Relaxed surfaces of TaS2 (R3m)

Miller indices refer to the conventional cell with roughly a = 3.3 Å, c = 19.0 Å. A slab's termination, or an adsorbate's site, needn't be the most stable one. Unless it was free, the lattice is the bulk crystal's, which may come from another functional.

A (0001) slab with N added as an adsorbate (NS12Ta6), relaxed in RPBE with the first 9 atoms held:
19
Lattice="0 5.7626 0 -4.9906 2.8813 0 0 0 24.1773" pbc="T T F"
S 0 0 6.174
S -1.664 2.881 6.174
S -3.327 5.763 6.174
Ta -3.327 1.921 7.753
Ta 0 1.921 7.753
Ta -1.664 4.802 7.753
S 0 0 9.333
S -1.664 2.881 9.333
S -3.327 5.763 9.333
S -0.028 1.937 13.97
S -1.635 4.818 13.97
S -3.327 7.651 13.97
Ta -3.327 3.842 15.489
Ta -1.664 0.96 15.572
Ta 0 3.842 15.572
S -0.045 1.947 17.214
S -1.619 4.828 17.214
S -3.327 7.632 17.214
N -3.327 3.842 17.613

A (0001) slab with Cl added as an adsorbate (ClS16Ta8, net moment 3.2 μB), relaxed in r2SCAN with the first 12 atoms held:
25
Lattice="6.6541 0 0 -3.3271 5.7626 0 0 0 24.1507" pbc="T T F"
S 0 0 6.193
S 3.327 0 6.193
S -1.664 2.881 6.193
S 1.664 2.881 6.193
Ta 0 1.921 7.75
Ta 3.327 1.921 7.75
Ta -1.664 4.802 7.75
Ta 1.664 4.802 7.75
S 0 0 9.306
S 3.327 0 9.306
S -1.664 2.881 9.306
S 1.664 2.881 9.306
S 3.327 1.946 12.486
S -1.685 4.79 12.486
S 1.685 4.79 12.486
S 0 1.921 12.693
Ta 1.794 0.885 14.064
Ta 4.861 0.885 14.064
Ta 3.327 3.842 14.065
Ta 0 3.992 14.064
S 0 1.921 15.432
S 3.327 1.939 15.658
S -1.679 4.793 15.658
S 1.679 4.793 15.658
Cl 0 1.921 17.467

A (0001) slab with C added as an adsorbate (CS12Ta6), relaxed in RPBE with the first 9 atoms held:
19
Lattice="0 5.7626 0 -4.9906 2.8813 0 0 0 24.1773" pbc="T T F"
S 0 0 6.174
S -1.664 2.881 6.174
S -3.327 5.763 6.174
Ta -3.327 1.921 7.753
Ta 0 1.921 7.753
Ta -1.664 4.802 7.753
S 0 0 9.333
S -1.664 2.881 9.333
S -3.327 5.763 9.333
S -4.636 4.597 14.238
S -1.209 4.597 14.236
S -2.922 7.392 14.236
Ta -2.923 3.608 15.677
Ta -1.259 0.727 15.875
Ta -4.586 6.49 15.875
S -2.922 1.769 17.528
S -4.516 4.528 17.529
S -1.33 4.527 17.528
C -2.921 3.608 17.838

A (0001) slab with S added as an adsorbate (S17Ta8, net moment 2.9 μB), relaxed in r2SCAN with the first 12 atoms held:
25
Lattice="6.6541 0 0 -3.3271 5.7626 0 0 0 24.1507" pbc="T T F"
S 0 0 6.193
S 3.327 0 6.193
S -1.664 2.881 6.193
S 1.664 2.881 6.193
Ta 0 1.921 7.75
Ta 3.327 1.921 7.75
Ta -1.664 4.802 7.75
Ta 1.664 4.802 7.75
S 0 0 9.306
S 3.327 0 9.306
S -1.664 2.881 9.306
S 1.664 2.881 9.306
S 3.327 1.946 12.557
S -1.686 4.79 12.557
S 1.686 4.79 12.557
S 0 1.921 12.724
Ta 1.767 0.9 14.129
Ta 4.887 0.9 14.129
Ta 3.327 3.842 14.143
Ta 0 3.962 14.129
S 0 1.921 15.589
S 3.327 1.935 15.717
S -1.676 4.795 15.717
S 1.676 4.795 15.717
S 0 1.921 17.536
